Relaxed structures: P42/mnm TaO2(100) on R-3m Bi2Te3(0001)

7 cells of TaO2(100) on 6 of Bi2Te3(0001), with [012] along [10-10]; the film is strained by +0.8% and +0.7% in the plane and −0.9% along its normal. The learned potential PET-MAD placed the film on the substrate, for up to three pairs of terminations. DFT then relaxed up to 6 Å on each side of the interface, with the rest of the substrate held and the rest of the film rigid, and the same atoms of each slab alone.

The strained slab of P42/mnm TaO2(100) alone (70 O and 35 Ta atoms), relaxed in r2SCAN+rVV10:
105
Lattice="0 7.6092 0 -13.1796 0 0 0 0 25.6" pbc="T T F"
O -3.746 0.855 6.62
O -9.164 0.026 6.725
O -11.007 2.07 6.691
O -5.211 3.406 7.008
O -12.615 4.542 7.024
O -7.043 5.63 7.028
O -1.359 6.665 7.004
Ta -4.699 1.766 8.044
Ta -12.145 2.871 7.953
Ta -8.602 6.362 7.983
Ta -2.927 7.396 8.005
Ta -6.483 4.197 8.115
Ta -0.789 5.274 8.105
Ta -10.302 0.882 8.177
O -0.891 3.305 8.698
O -6.577 2.269 8.812
O -8.432 4.404 8.758
O -2.725 5.458 8.795
O -10.434 6.547 8.822
O -4.735 7.484 8.835
O -12.248 1.065 8.851
O -1.795 0.637 9.312
O -3.694 2.8 9.307
O -11.2 3.844 9.305
O -7.508 7.169 9.322
O -9.222 1.81 9.372
O -5.471 5.001 9.473
O -13.059 6.132 9.499
Ta -7.426 1.313 10.434
Ta -1.886 2.48 10.36
Ta -9.451 3.664 10.423
Ta -3.63 4.553 10.44
Ta -0.076 0.421 10.482
Ta -11.21 5.615 10.456
Ta -5.746 6.904 10.467
O -0.057 2.189 11.386
O -7.604 3.213 11.369
O -1.894 4.314 11.391
O -9.427 5.43 11.422
O -3.855 6.409 11.366
O -11.439 7.552 11.377
O -5.685 1.071 11.451
O -8.575 0.526 11.841
O -2.907 1.558 11.829
O -10.421 2.641 11.818
O -4.771 3.748 11.842
O -6.66 5.869 11.843
O -1.032 6.999 11.835
O -12.335 4.847 11.857
Ta -10.324 0.854 12.875
Ta -4.675 1.941 12.875
Ta -12.206 3.028 12.875
Ta -6.558 4.115 12.875
Ta -0.909 5.202 12.875
Ta -8.441 6.289 12.875
Ta -2.792 7.376 12.875
O -4.542 0.153 13.94
O -12.073 1.24 13.94
O -6.425 2.327 13.94
O -0.776 3.414 13.94
O -8.307 4.501 13.94
O -2.659 5.588 13.94
O -10.19 6.675 13.94
O -1.75 0.668 14.332
O -9.281 1.755 14.332
O -3.633 2.842 14.332
O -11.164 3.929 14.332
O -5.516 5.016 14.332
O -13.047 6.103 14.332
O -7.399 7.19 14.332
Ta -13.132 0.326 15.319
Ta -7.483 1.413 15.319
Ta -1.835 2.5 15.319
Ta -9.366 3.587 15.319
Ta -3.718 4.674 15.319
Ta -11.249 5.761 15.319
Ta -5.6 6.848 15.319
O -5.69 1.064 16.386
O -0.042 2.151 16.386
O -7.573 3.238 16.386
O -1.925 4.325 16.386
O -9.456 5.412 16.386
O -3.808 6.499 16.386
O -11.339 7.586 16.386
O -8.412 0.605 16.951
O -2.764 1.692 16.951
O -10.295 2.779 16.951
O -4.646 3.866 16.951
O -12.178 4.953 16.951
O -6.529 6.04 16.951
O -0.881 7.127 16.951
Ta -10.295 0.877 17.695
Ta -4.646 1.964 17.695
Ta -12.178 3.051 17.695
Ta -6.529 4.138 17.695
Ta -0.881 5.225 17.695
Ta -8.412 6.312 17.695
Ta -2.764 7.399 17.695
O -4.007 0.616 18.934
O -11.538 1.703 18.934
O -5.89 2.79 18.934
O -0.241 3.877 18.934
O -7.772 4.965 18.934
O -2.124 6.051 18.934
O -9.655 7.138 18.934
